Hexagonal FrYTe2 from first principles

This crystal was built from FrScSe2 (P63/mmc; itself a constructed crystal) by replacing Se by Te, then replacing Sc by Y.

Structure relaxed by HSE06 in our DFT code. Relaxed separately: r2SCAN (our DFT code), r2SCAN+SOC (our DFT code) and the machine-learned potential PET-MAD-S 1.6.

Computing times, on virtual CPUs of a shared AMD EPYC server
Method | k-points | One run
HSE06 (our DFT code) | 10×10×2 | 49 s on 12 CPUs
HSE06 (VASP) | 4×4×1 | not given
r2SCAN (our DFT code) | 10×10×2 | 67 s on 1 CPU
MS1 (VASP) | 10×10×2 | not given
r2SCAN+SOC (our DFT code) | 10×10×2 | 3.8 min on 2 CPUs
HSE12s (VASP) | 5×5×1 | not given
PET-MAD-S 1.6 | n/a | under 1 s on 1 CPU
One run is the wall time to compute the 8-atom cell from scratch, at fixed geometry with those k-points, plus any analysis of its bands, orbitals and charges, which differs between methods. Semilocal runs correct the energies, forces and stresses of HSE06 (VASP) for a coarse k-mesh, and a single run's time leaves them out.

data_FrYTe2
_symmetry_space_group_name_H-M 'P63/mmc'
_symmetry_Int_Tables_number 194
_cell_length_a 4.544
_cell_length_b 4.544
_cell_length_c 18.057
_cell_angle_alpha 90
_cell_angle_beta 90
_cell_angle_gamma 120
loop_
_atom_site_label
_atom_site_fract_x
_atom_site_fract_y
_atom_site_fract_z
Y1 0 0 0
Te1 0.6667 0.3333 0.0931
Fr1 0.3333 0.6667 0.25

Fr has 6 Te at 3.86 Å; Y has 6 Te at 3.12 Å.

At 0 K, PBEsol in the program VASP finds no imaginary vibration at the zone centre.

Property | HSE06 | r2SCAN | r2SCAN+SOC | PET-MAD-S 1.6
Band gap (eV) | 2.05 | 1.71 | 1.43 | n/a
Formation energy (eV/atom) | −1.585 | −1.639 | −1.634 | −1.618
Volume per atom (Å³) | 40.36 | 40.64 | 40.57 | 40.48
Bulk modulus (GPa) | n/a | n/a | n/a | 27
Harmonic-mean electron mass (m_e) | n/a | 0.489 | 0.488 | n/a
Harmonic-mean hole mass (m_e) | n/a | 0.47 | 0.42 | n/a
Shear modulus (GPa) | n/a | n/a | n/a | 15

In HSE06 the gap is indirect; the valence edge is mainly Te p; the conduction edge is mainly Y d. LDA in our DFT code disagrees on the volume per atom, giving 37.15 Å³.